Relaxed structures from a DFT study of Si on S's site in free-standing monolayer 1T-SnS2

They can include metastable forms and reference structures, such as a clean host or a free molecule. Learned potentials proposed many of the starting structures, and made any amorphous part.

A slab (S71SiSn36, charge +2), relaxed in r2SCAN+rVV10:
108
Lattice="21.931 0 0 -10.9655 18.9928 0 0 0 19" pbc="T T F"
S 2.264 1.169 7.304
S 10.963 16.387 7.324
S -7.165 16.78 7.695
S 5.687 1.093 7.877
S 12.83 13.516 7.87
S 9.055 13.561 7.94
Sn -10.429 18.637 7.887
S -5.416 13.637 8.036
S -3.525 16.861 8.03
S 9.254 1.053 8.142
S 20.581 1.081 8.128
S 3.558 4.226 8.091
S 7.318 4.232 8.106
S 10.946 10.462 8.078
S 14.641 10.479 8.144
S 10.993 4.205 8.228
S 12.797 7.345 8.227
S 5.429 7.359 8.198
S 9.119 7.351 8.167
S -3.636 10.521 8.25
S 7.255 10.504 8.175
S -1.761 13.697 8.202
S -0.214 4.316 8.344
S 1.785 7.402 8.278
S 16.443 7.362 8.338
S 0.004 10.548 8.293
S 3.645 10.566 8.269
S 1.875 13.746 8.299
S 5.49 13.785 8.281
S 0.112 16.888 8.255
S 12.908 1.053 8.351
S 14.657 4.198 8.41
S -1.891 7.381 8.391
S 3.773 16.954 8.425
S 7.423 17.196 8.533
S 18.254 4.203 8.605
S 16.638 1.065 8.663
Sn -9.041 15.717 9.058
Sn -7.184 18.975 9.063
Sn 9.116 15.619 9.259
Sn 10.968 12.596 9.425
Sn -5.415 15.796 9.378
Sn 1.703 3.1 9.473
Sn 5.452 3.146 9.469
Sn -7.285 12.635 9.498
Sn -3.605 18.979 9.49
Sn 9.109 3.153 9.622
Sn 7.274 6.302 9.627
Sn 9.111 9.456 9.608
Sn 12.77 9.491 9.622
Sn 7.269 12.584 9.639
Sn -3.63 12.662 9.636
Sn -1.786 15.82 9.631
Sn 10.986 0.001 9.716
Sn 3.609 6.28 9.673
Sn 10.928 6.323 9.676
Sn 5.451 9.444 9.692
Sn -5.505 9.533 9.718
Sn 0.02 12.666 9.739
Sn 12.742 3.178 9.793
Sn 0.008 6.361 9.794
Sn 14.566 6.375 9.8
Sn -1.826 9.525 9.782
Sn 1.83 9.501 9.755
Sn 3.661 12.655 9.757
Sn 1.86 15.826 9.799
Sn 14.615 0.024 9.945
Sn -3.727 6.452 9.919
Sn 5.524 15.82 9.864
Si -0.556 1.412 10.142
Sn 16.34 3.259 10.058
S -9.391 18.068 10.103
Sn 19.896 3.466 10.291
Sn 18.176 0.116 10.413
S 3.574 1.908 10.745
S 11.004 14.964 10.677
S -7.393 14.872 10.778
S -5.601 17.922 10.766
S 7.223 2.06 10.987
S 9.19 11.644 11.008
S 12.753 11.705 10.982
S -3.71 14.813 11.018
S 1.801 5.105 11.133
S 5.44 5.172 11.055
S 9.081 5.25 11.107
S 7.306 8.414 11.114
S 10.932 8.472 11.101
S -5.537 11.7 11.091
S 7.492 14.759 11.067
S -1.886 17.932 11.08
S 10.878 2.104 11.177
S 12.714 5.311 11.223
S 3.65 8.379 11.18
S 14.549 8.54 11.182
S 1.839 11.612 11.222
S 5.511 11.579 11.172
S -1.846 11.657 11.193
S -0.017 14.782 11.193
S 0.017 8.464 11.25
S -3.713 8.578 11.288
S 3.692 14.746 11.272
S 1.79 17.924 11.288
S 9.515 18.782 11.271
S 14.484 2.134 11.392
S 16.345 5.435 11.392
S -1.859 5.539 11.511
S 5.447 17.84 11.54
S 18.01 2.298 11.696

A slab (S71SiSn36, net moment 2 μB), relaxed in r2SCAN+rVV10:
108
Lattice="21.931 0 0 -10.9655 18.9928 0 0 0 19" pbc="T T F"
S -0.011 4.29 7.921
S 5.478 1.05 8.039
S 9.138 1.057 8.027
S 12.799 1.057 8.035
S 3.686 4.236 7.973
S 7.31 4.216 8.021
S 10.967 4.217 8.027
S 14.628 4.213 8.037
S 18.266 4.222 8.029
S -1.846 7.414 7.976
S 1.841 7.413 7.975
S 5.492 7.391 7.999
S 9.139 7.382 8.017
S 12.79 7.38 8.019
S 16.437 7.387 8.004
S -3.663 10.566 7.99
S 0 10.57 7.984
S 3.663 10.565 7.997
S 7.315 10.553 8.015
S 10.963 10.552 8.025
S 14.613 10.551 8.007
S -5.486 13.723 8.011
S -1.828 13.729 8
S 1.832 13.73 8.005
S 5.487 13.726 8.025
S 12.784 13.72 8.043
S -3.657 16.886 8.019
S 0.003 16.891 8.016
S 3.663 16.889 8.035
S 1.827 1.01 8.05
S 20.107 1.024 8.108
S 16.462 1.051 8.071
S 9.143 13.725 8.054
S -7.319 16.874 8.051
S 7.321 16.885 8.08
S 10.965 16.906 8.143
Sn 1.853 3.213 9.342
Sn -0.004 6.361 9.421
Sn -1.829 9.514 9.447
Sn 1.827 9.514 9.449
Sn 10.967 0.001 9.491
Sn 14.622 0 9.513
Sn -1.846 3.225 9.455
Sn 5.491 3.158 9.492
Sn 9.139 3.164 9.493
Sn 12.79 3.164 9.499
Sn 16.439 3.16 9.527
Sn 7.31 6.33 9.479
Sn 10.964 6.328 9.488
Sn 14.618 6.331 9.488
Sn -3.663 6.364 9.471
Sn 3.658 6.357 9.454
Sn -5.484 9.505 9.464
Sn 5.482 9.501 9.47
Sn 9.137 9.491 9.486
Sn 12.791 9.491 9.483
Sn -7.303 12.651 9.482
Sn -3.655 12.668 9.464
Sn 0.001 12.672 9.46
Sn 3.655 12.669 9.473
Sn 7.302 12.652 9.494
Sn 10.964 12.65 9.512
Sn -5.479 15.826 9.492
Sn -1.826 15.832 9.476
Sn 1.828 15.833 9.482
Sn 5.481 15.828 9.512
Sn -7.314 18.986 9.525
Sn -3.653 18.99 9.494
Sn 18.284 0 9.572
Sn -9.115 15.793 9.551
Sn 9.117 15.799 9.567
Sn 10.977 18.904 9.685
S 3.639 2.131 10.947
S 1.822 5.3 10.893
S 5.466 5.281 10.932
S -1.833 5.362 10.927
S 3.65 8.45 10.927
S 7.302 8.437 10.943
S 14.625 8.444 10.942
S -3.658 8.469 10.928
S 0.002 8.457 10.905
S -5.473 11.599 10.937
S -1.825 11.613 10.924
S 1.824 11.611 10.928
S 5.47 11.593 10.946
S -3.646 14.769 10.943
S -0.001 14.772 10.939
S 7.312 2.114 10.963
S 10.96 2.111 10.962
S 14.602 2.115 10.982
S 18.253 2.126 11.007
S 9.132 5.277 10.952
S 12.79 5.279 10.957
S 16.454 5.294 10.953
S 10.964 8.436 10.951
S 9.13 11.587 10.961
S 12.802 11.589 10.956
S -7.275 14.724 10.973
S 7.279 14.722 10.99
S 10.97 14.735 11.003
S 3.644 14.766 10.955
S -5.463 17.935 10.966
S -1.823 17.936 10.953
S 1.819 17.935 10.961
S 5.459 17.93 10.994
Si -0.01 2.118 11.053
S -9.032 17.833 11.054
S 9.053 17.837 11.079

A slab (S71SiSn36), relaxed in r2SCAN+rVV10:
108
Lattice="21.931 0 0 -10.9655 18.9928 0 0 0 19" pbc="T T F"
S 2.056 0.945 7.68
S 19.728 0.862 7.923
S 3.954 4.439 7.855
S 5.554 1.076 8.059
S 9.141 1.072 8.148
S 7.412 4.262 8.113
S 3.687 10.578 8.142
S -5.463 13.671 8.138
S -1.838 13.697 8.144
S 1.808 13.704 8.136
S 5.467 13.683 8.135
S -7.287 16.793 8.051
S 3.593 16.849 8.139
S 7.225 16.757 8.118
S -3.655 16.863 8.108
S -0.033 16.877 8.138
S 16.289 1.018 8.173
S 12.723 1.055 8.177
S 10.977 4.234 8.187
S 14.577 4.217 8.217
S 18.169 4.225 8.223
S 5.536 7.449 8.161
S 9.19 7.412 8.175
S 12.839 7.38 8.212
S 1.856 7.471 8.169
S -3.626 10.497 8.198
S 0.004 10.55 8.18
S 14.656 10.519 8.195
S 7.355 10.572 8.167
S 11.001 10.556 8.188
S 9.162 13.733 8.176
S 12.794 13.714 8.165
S 10.946 16.967 8.233
S -1.708 7.315 8.309
S 16.515 7.34 8.26
S 0.091 4.148 8.563
Sn 2.231 3.056 8.799
Sn -7.311 18.938 9.413
Sn 19.67 2.713 9.454
Sn 5.577 3.194 9.503
Sn 9.146 3.175 9.639
Sn 3.714 6.425 9.633
Sn 7.361 6.366 9.621
Sn 5.533 9.549 9.639
Sn 1.892 9.586 9.635
Sn -7.296 12.656 9.625
Sn -3.654 12.653 9.625
Sn -0.005 12.672 9.616
Sn 3.661 12.674 9.608
Sn 7.331 12.68 9.63
Sn -9.144 15.848 9.612
Sn -5.488 15.814 9.574
Sn -1.85 15.82 9.593
Sn 1.791 15.809 9.598
Sn 5.428 15.763 9.609
Sn 9.13 15.845 9.649
Sn 7.153 18.816 9.573
Sn 3.56 18.947 9.632
Sn -3.655 18.986 9.569
Sn -0.043 18.979 9.625
Sn -0.036 0.122 9.737
Sn 16.293 3.101 9.698
Sn 12.734 3.153 9.675
Sn 10.993 6.342 9.665
Sn 14.641 6.319 9.707
Sn -5.452 9.474 9.686
Sn -1.801 9.512 9.686
Sn 9.178 9.519 9.651
Sn 12.82 9.501 9.664
Sn 10.984 12.681 9.651
Sn -3.602 6.281 9.752
Sn 0.191 6.548 9.832
S 3.465 2.223 10.753
Si -0.371 3.633 10.882
S 5.526 5.255 11.023
S -8.957 17.91 11.041
S -5.507 17.985 10.983
S 18 1.911 11.135
S 7.262 2.121 11.056
S 10.902 2.096 11.125
S 9.148 5.287 11.108
S 12.788 5.271 11.148
S 1.99 5.356 11.076
S 10.991 8.449 11.127
S 3.724 8.526 11.104
S 7.346 8.455 11.104
S -5.459 11.6 11.109
S -1.826 11.637 11.112
S 5.502 11.636 11.094
S 9.159 11.617 11.111
S 12.819 11.612 11.113
S 1.851 11.66 11.097
S 3.614 14.749 11.084
S 7.287 14.748 11.09
S -7.288 14.761 11.058
S -3.671 14.786 11.067
S -0.028 14.774 11.076
S 10.978 14.788 11.107
S 5.367 17.844 11.086
S -1.866 17.932 11.071
S 1.757 17.904 11.097
S 8.953 17.884 11.113
S 14.49 2.069 11.154
S 16.447 5.215 11.174
S -3.603 8.432 11.171
S 14.646 8.435 11.15
S 0.087 8.624 11.202
S -1.628 5.426 11.32

A slab (S71SiSn36), relaxed in r2SCAN+rVV10:
108
Lattice="21.931 0 0 -10.9655 18.9928 0 0 0 19" pbc="T T F"
S 5.488 1.061 8.037
S 9.138 1.056 7.985
S 12.79 1.056 7.983
S 16.44 1.059 8.032
S 7.317 4.226 8.011
S 10.966 4.227 7.987
S 14.616 4.225 8.007
S -1.831 7.385 8.034
S 1.834 7.385 8.036
S 5.49 7.389 8.01
S 9.139 7.388 7.997
S 12.793 7.387 7.995
S 16.444 7.388 8.008
S 0 10.549 7.986
S 7.315 10.55 7.987
S -3.655 10.552 7.984
S 3.656 10.551 7.984
S 10.966 10.552 7.996
S 14.617 10.55 7.987
S -5.482 13.717 7.985
S -1.828 13.717 7.97
S 1.827 13.716 7.97
S 5.481 13.715 7.983
S 9.139 13.713 8.009
S 12.792 13.715 8.01
S -7.312 16.879 8.036
S -3.657 16.884 7.987
S -0.001 16.883 7.97
S 3.655 16.883 7.984
S 7.31 16.875 8.032
S 20.07 1.039 8.116
S 1.855 1.05 8.127
S 0.007 4.24 8.131
S 3.685 4.237 8.067
S 18.252 4.234 8.063
S 10.965 16.859 8.066
Sn -3.652 12.663 9.441
Sn 0 12.665 9.436
Sn 3.652 12.663 9.441
Sn -1.825 15.825 9.437
Sn 1.823 15.825 9.436
Sn -0.001 18.99 9.441
Sn 5.545 3.161 9.517
Sn 9.155 3.164 9.459
Sn 12.777 3.163 9.457
Sn 16.388 3.159 9.513
Sn 0 6.342 9.53
Sn 7.324 6.339 9.479
Sn 10.967 6.335 9.463
Sn 14.609 6.338 9.475
Sn -3.678 6.383 9.513
Sn 3.682 6.387 9.517
Sn -5.488 9.512 9.456
Sn -1.828 9.508 9.462
Sn 1.829 9.508 9.463
Sn 5.49 9.513 9.458
Sn 9.141 9.497 9.464
Sn 12.791 9.496 9.462
Sn -7.3 12.651 9.458
Sn 7.3 12.65 9.457
Sn 10.966 12.65 9.477
Sn -9.104 15.783 9.516
Sn -5.473 15.821 9.464
Sn 5.471 15.819 9.461
Sn 9.102 15.782 9.514
Sn -7.298 18.987 9.53
Sn -3.643 18.988 9.465
Sn 3.641 18.988 9.461
Sn 7.295 18.984 9.524
Sn 19.945 3.246 9.596
Sn 1.991 3.256 9.603
Sn 10.96 18.822 9.595
Si 0.002 2.115 10.738
S 10.966 2.104 10.921
S 14.559 2.105 10.946
S 9.152 5.277 10.931
S 12.782 5.276 10.929
S 10.967 8.443 10.928
S -3.68 8.495 10.946
S 0 8.479 10.948
S 3.682 8.498 10.949
S 7.318 8.454 10.931
S 14.615 8.452 10.929
S -5.477 11.61 10.92
S -1.826 11.621 10.913
S 1.825 11.621 10.913
S 5.477 11.611 10.921
S 9.132 11.598 10.93
S 12.799 11.598 10.929
S -7.276 14.724 10.948
S 7.275 14.723 10.947
S -3.641 14.766 10.914
S 0 14.772 10.903
S 3.64 14.766 10.912
S -5.449 17.919 10.949
S -1.815 17.928 10.914
S 1.814 17.928 10.912
S 5.447 17.918 10.945
S 3.798 2.1 11.03
S 7.373 2.106 10.95
S 18.134 2.096 11.025
S 5.515 5.295 10.96
S 16.419 5.292 10.956
S -1.887 5.398 11.024
S 1.89 5.402 11.029
S 10.965 14.74 10.958
S -9.061 17.828 11.026
S 9.055 17.826 11.025

A slab (S71SiSn36), relaxed in r2SCAN+rVV10:
108
Lattice="21.931 0 0 -10.9655 18.9928 0 0 0 19" pbc="T T F"
S 11.311 16.326 7.305
S 2.286 1.175 7.551
S -7.108 16.772 7.956
Sn -10.362 18.531 8.033
S 5.672 1.071 8.13
S 12.896 13.444 8.074
S -5.381 13.609 8.233
S 20.595 0.928 8.27
S 3.576 4.218 8.279
S 7.296 4.234 8.325
S 10.936 10.498 8.315
S 14.669 10.456 8.314
S 9.108 13.711 8.326
S -3.523 16.858 8.27
S 9.211 1.051 8.37
S 10.947 4.219 8.422
S -0.191 4.296 8.416
S 1.803 7.4 8.419
S 5.437 7.377 8.396
S 9.102 7.38 8.382
S 12.768 7.359 8.399
S -3.617 10.507 8.402
S 0.021 10.544 8.446
S 3.654 10.576 8.447
S 7.281 10.566 8.41
S -1.749 13.694 8.39
S 12.831 1.063 8.521
S 14.585 4.231 8.528
S -1.876 7.375 8.493
S 16.434 7.357 8.454
S 1.869 13.739 8.482
S 5.491 13.794 8.479
S 0.064 16.889 8.46
S 18.227 4.221 8.639
S 3.673 16.94 8.601
S 7.107 17.236 8.614
S 16.488 1.126 8.715
Sn 12.893 15.642 9.275
Sn -7.194 18.935 9.337
Sn 1.678 3.032 9.597
Sn -5.403 15.772 9.609
Sn 5.431 3.137 9.691
Sn -7.268 12.606 9.698
Sn 10.979 12.643 9.698
Sn 9.25 15.939 9.747
Sn -3.625 18.971 9.743
Sn 9.084 3.161 9.838
Sn 3.604 6.277 9.842
Sn 7.264 6.323 9.833
Sn 9.113 9.506 9.84
Sn 12.776 9.494 9.808
Sn -3.615 12.642 9.808
Sn -1.786 15.811 9.845
Sn 10.959 0.003 9.926
Sn 0.007 6.33 9.892
Sn 10.909 6.343 9.871
Sn 14.556 6.369 9.935
Sn -1.812 9.502 9.914
Sn 1.845 9.499 9.91
Sn 5.475 9.493 9.884
Sn 16.437 9.506 9.864
Sn 0.038 12.658 9.908
Sn 3.692 12.68 9.939
Sn 7.347 12.708 9.877
Sn 12.714 3.186 9.962
Sn 18.203 6.418 9.996
Sn 1.85 15.835 9.99
Sn 5.525 15.856 10.03
Sn 14.577 0.029 10.088
Sn 16.309 3.239 10.123
Si -0.578 1.35 10.278
Sn 19.883 3.421 10.285
S -9.429 18.041 10.308
Sn 18.116 0.063 10.369
S 3.553 1.911 10.964
S 11.31 14.729 11.036
S -7.306 14.834 10.989
S -5.585 17.915 11.033
S 7.208 2.074 11.219
S 12.816 11.612 11.189
S -3.668 14.776 11.23
S 1.772 5.09 11.256
S 5.421 5.182 11.254
S 9.065 5.263 11.312
S 3.645 8.38 11.344
S 7.296 8.417 11.323
S 10.936 8.458 11.305
S 14.58 8.49 11.338
S -1.826 11.621 11.35
S 9.197 11.631 11.277
S -5.495 11.65 11.266
S -1.892 17.929 11.311
S 10.857 2.122 11.375
S 12.707 5.319 11.388
S 0.017 8.428 11.374
S -3.694 8.524 11.405
S 1.847 11.6 11.388
S 5.523 11.606 11.36
S -0.013 14.767 11.385
S 7.406 14.803 11.353
S 14.453 2.158 11.527
S 16.353 5.404 11.481
S 3.679 14.764 11.452
S 1.758 17.952 11.478
S 9.43 18.867 11.498
S -1.866 5.477 11.563
S 18.006 2.265 11.695
S 5.387 17.922 11.673

A slab (S71SiSn36, charge +1, net moment 1 μB), relaxed in r2SCAN+rVV10:
108
Lattice="21.931 0 0 -10.9655 18.9928 0 0 0 19" pbc="T T F"
S 11.129 16.355 7.322
S 2.288 1.183 7.408
S -7.135 16.778 7.8
Sn -10.375 18.586 7.936
S 5.69 1.083 7.979
S 12.864 13.475 7.959
S -5.392 13.619 8.104
S -3.516 16.859 8.121
S 20.6 0.999 8.168
S 9.243 1.053 8.238
S 3.578 4.226 8.162
S 7.318 4.237 8.198
S 10.941 10.489 8.194
S 14.659 10.46 8.211
S 9.078 13.672 8.17
S 10.98 4.213 8.316
S 1.8 7.398 8.332
S 5.442 7.374 8.284
S 9.119 7.37 8.267
S 12.789 7.351 8.306
S -3.62 10.505 8.304
S 7.277 10.546 8.293
S -1.746 13.692 8.271
S 0.097 16.888 8.342
S 12.875 1.058 8.429
S -0.199 4.299 8.362
S -1.879 7.37 8.428
S 16.444 7.35 8.386
S 0.02 10.541 8.352
S 3.657 10.572 8.35
S 1.881 13.741 8.381
S 5.497 13.79 8.389
S 14.627 4.211 8.465
S 3.726 16.944 8.51
S 18.247 4.203 8.614
S 7.248 17.194 8.569
S 16.555 1.095 8.674
Sn -9.038 15.681 9.146
Sn -7.176 18.956 9.179
Sn 1.7 3.061 9.506
Sn -5.405 15.782 9.461
Sn 5.451 3.143 9.557
Sn -7.269 12.619 9.571
Sn 10.982 12.626 9.567
Sn 9.177 15.786 9.568
Sn -3.607 18.974 9.59
Sn 9.104 3.157 9.715
Sn 3.614 6.277 9.739
Sn 7.277 6.314 9.716
Sn 9.119 9.483 9.721
Sn 12.779 9.494 9.704
Sn -3.617 12.649 9.692
Sn -1.782 15.813 9.712
Sn 10.976 0 9.808
Sn 0.014 6.337 9.825
Sn 10.925 6.334 9.766
Sn -5.492 9.515 9.772
Sn -1.814 9.508 9.829
Sn 1.843 9.495 9.818
Sn 5.47 9.469 9.78
Sn 7.316 12.647 9.77
Sn 0.033 12.658 9.805
Sn 3.679 12.664 9.846
Sn 12.733 3.181 9.873
Sn 14.568 6.369 9.862
Sn 18.211 6.427 9.949
Sn 1.857 15.828 9.885
Sn 14.595 0.026 10.012
Sn 5.52 15.835 9.953
Sn 16.332 3.242 10.083
Si -0.558 1.361 10.185
S -9.394 18.06 10.189
Sn 19.897 3.428 10.279
Sn 18.146 0.072 10.356
S 3.576 1.911 10.831
S 11.193 14.824 10.873
S -7.338 14.852 10.856
S -5.582 17.915 10.873
S 7.222 2.065 11.081
S 5.438 5.176 11.136
S 9.202 11.634 11.149
S 12.801 11.657 11.075
S -3.686 14.792 11.093
S 1.795 5.091 11.172
S 9.078 5.256 11.197
S 3.652 8.376 11.248
S 7.307 8.414 11.21
S 10.943 8.465 11.196
S 14.573 8.516 11.248
S -1.834 11.636 11.248
S -5.507 11.675 11.153
S 7.441 14.78 11.242
S -1.888 17.926 11.173
S 10.87 2.111 11.265
S 12.716 5.315 11.3
S 0.021 8.44 11.295
S -3.696 8.547 11.33
S 1.842 11.601 11.293
S 5.519 11.589 11.267
S -0.018 14.771 11.271
S 9.479 18.776 11.333
S 16.358 5.413 11.43
S 3.68 14.752 11.362
S 1.772 17.935 11.375
S 14.474 2.144 11.455
S -1.853 5.497 11.524
S 5.416 17.884 11.599
S 18.02 2.26 11.678

A slab (S71SiSn36), relaxed in HSE06:
108
Lattice="21.9573 0 0 -10.9787 19.0156 0 0 0 19" pbc="T T F"
S 2.106 0.907 7.639
S 3.969 4.469 7.917
S 19.706 0.878 7.967
S 5.575 1.081 8.115
S -7.286 16.79 8.093
S 16.283 1.025 8.245
S 9.15 1.078 8.233
S 7.421 4.273 8.2
S 3.685 10.593 8.238
S -5.468 13.676 8.213
S -1.842 13.712 8.23
S 1.804 13.721 8.223
S 5.466 13.696 8.214
S 9.163 13.735 8.244
S 12.808 13.714 8.23
S 7.22 16.772 8.175
S -3.657 16.881 8.181
S -0.038 16.9 8.223
S 3.585 16.871 8.217
S 12.726 1.062 8.266
S 10.985 4.241 8.284
S 14.587 4.225 8.311
S 18.183 4.236 8.306
S 9.193 7.418 8.271
S 12.849 7.385 8.309
S 1.854 7.489 8.283
S 5.525 7.453 8.268
S -3.632 10.505 8.29
S 14.671 10.524 8.282
S 0.003 10.565 8.276
S 7.354 10.578 8.257
S 11.009 10.56 8.273
S 10.951 16.958 8.266
S -1.701 7.326 8.412
S 16.533 7.348 8.355
S 0.142 4.153 8.635
Sn 2.253 3.013 8.728
Sn -7.317 18.95 9.417
Sn 19.687 2.717 9.512
Sn 5.573 3.199 9.554
Sn -5.495 15.828 9.623
Sn -9.156 15.858 9.641
Sn 7.149 18.841 9.608
Sn -3.663 19.009 9.626
Sn -0.044 0.104 9.735
Sn 9.148 3.18 9.717
Sn 3.7 6.435 9.736
Sn 7.36 6.373 9.703
Sn 11 6.35 9.748
Sn 9.183 9.529 9.727
Sn 12.832 9.51 9.739
Sn 1.892 9.606 9.724
Sn 5.533 9.562 9.722
Sn -7.307 12.666 9.687
Sn -3.661 12.668 9.696
Sn -0.01 12.691 9.691
Sn 3.661 12.693 9.681
Sn 7.334 12.694 9.695
Sn 10.992 12.692 9.709
Sn -1.856 15.839 9.659
Sn 1.787 15.829 9.666
Sn 5.429 15.783 9.665
Sn 9.134 15.858 9.686
Sn -0.049 19.004 9.697
Sn 3.556 18.971 9.696
Sn 16.305 3.104 9.768
Sn 12.743 3.159 9.756
Sn -3.601 6.287 9.825
Sn 14.657 6.326 9.789
Sn -5.46 9.481 9.763
Sn -1.806 9.528 9.766
Sn 0.192 6.576 9.949
S 3.43 2.23 10.726
Si -0.334 3.612 10.904
S -8.967 17.933 11.033
S -5.529 18.01 11.005
S 7.252 2.121 11.102
S 5.522 5.248 11.082
S -7.302 14.781 11.09
S -3.684 14.808 11.114
S -0.033 14.797 11.132
S 3.618 14.774 11.135
S 7.296 14.773 11.128
S 10.99 14.81 11.132
S 5.375 17.867 11.123
S 8.972 17.912 11.12
S -1.879 17.955 11.122
S 18.015 1.905 11.175
S 10.906 2.098 11.188
S 14.503 2.069 11.212
S 16.471 5.22 11.233
S 9.151 5.292 11.173
S 12.799 5.277 11.214
S 1.981 5.414 11.188
S -3.607 8.435 11.232
S 14.66 8.446 11.213
S 3.729 8.55 11.179
S 7.351 8.467 11.169
S 11.001 8.462 11.189
S -5.47 11.614 11.164
S 9.167 11.636 11.161
S 12.83 11.629 11.161
S -1.835 11.659 11.172
S 1.85 11.686 11.162
S 5.508 11.659 11.152
S 1.756 17.927 11.151
S 0.076 8.661 11.284
S -1.615 5.409 11.361

A slab (S71SiSn36, net moment 2 μB), relaxed in HSE06:
108
Lattice="21.9573 0 0 -10.9787 19.0156 0 0 0 19" pbc="T T F"
S -0.012 4.288 7.917
S 5.485 1.048 8.048
S 9.149 1.056 8.03
S 12.816 1.055 8.04
S 3.697 4.238 7.965
S 7.319 4.218 8.019
S 10.981 4.221 8.024
S 14.647 4.214 8.039
S 18.284 4.223 8.029
S -1.85 7.42 7.964
S 1.844 7.42 7.96
S 5.501 7.401 7.99
S 9.151 7.394 8.011
S 12.807 7.391 8.014
S 16.457 7.395 7.998
S -3.668 10.58 7.981
S 0.001 10.585 7.97
S 3.67 10.581 7.988
S 7.326 10.572 8.014
S 10.977 10.571 8.028
S 14.63 10.568 8.006
S -5.494 13.743 8.015
S -1.831 13.748 7.996
S 1.837 13.749 8.003
S 5.497 13.747 8.033
S -3.663 16.907 8.026
S 0.004 16.911 8.02
S 3.67 16.909 8.045
S 1.828 1.006 8.07
S 16.482 1.049 8.086
S 20.13 1.02 8.135
S 9.155 13.749 8.073
S 12.798 13.743 8.06
S -7.33 16.894 8.069
S 7.332 16.906 8.105
S 10.976 16.933 8.178
Sn 1.864 3.219 9.317
Sn -1.855 3.231 9.439
Sn -3.667 6.372 9.449
Sn -0.003 6.366 9.392
Sn 3.663 6.366 9.427
Sn -5.49 9.516 9.443
Sn -1.831 9.525 9.417
Sn 1.83 9.525 9.419
Sn 5.488 9.513 9.447
Sn -3.658 12.683 9.445
Sn 0.001 12.687 9.436
Sn 10.98 0 9.48
Sn 14.638 -0.001 9.508
Sn 5.501 3.161 9.48
Sn 9.151 3.168 9.476
Sn 12.805 3.167 9.485
Sn 16.456 3.162 9.521
Sn 7.32 6.338 9.457
Sn 10.978 6.336 9.467
Sn 14.636 6.338 9.468
Sn 9.148 9.503 9.468
Sn 12.807 9.503 9.466
Sn -7.31 12.666 9.473
Sn 3.659 12.683 9.456
Sn 7.311 12.666 9.487
Sn 10.978 12.666 9.51
Sn -5.484 15.845 9.487
Sn -1.827 15.85 9.463
Sn 5.486 15.846 9.512
Sn 1.83 15.85 9.471
Sn -7.321 19.011 9.526
Sn -3.656 19.013 9.485
Sn 18.303 0 9.582
Sn -9.123 15.812 9.561
Sn 9.125 15.817 9.582
Sn 10.99 18.918 9.717
S 1.825 5.306 10.849
S 3.645 2.14 10.921
S 7.325 2.119 10.935
S 10.972 2.115 10.932
S 5.473 5.292 10.894
S 9.143 5.286 10.916
S 12.805 5.288 10.923
S 16.474 5.304 10.921
S -1.832 5.368 10.889
S 7.309 8.446 10.905
S 10.977 8.444 10.917
S -3.659 8.48 10.888
S 0.003 8.465 10.858
S 3.652 8.46 10.884
S 14.645 8.453 10.906
S -5.475 11.609 10.905
S -1.825 11.623 10.884
S 1.824 11.62 10.888
S 5.473 11.602 10.915
S 9.139 11.596 10.937
S 12.82 11.599 10.931
S -3.647 14.782 10.916
S -0.001 14.785 10.908
S 3.644 14.778 10.931
S -5.464 17.957 10.947
S -1.824 17.956 10.927
S 1.818 17.955 10.937
Si -0.011 2.126 11.044
S 14.614 2.12 10.958
S 18.272 2.135 10.989
S -7.277 14.736 10.957
S 7.281 14.733 10.978
S 10.985 14.748 10.995
S 5.459 17.95 10.981
S -9.031 17.85 11.054
S 9.054 17.853 11.083
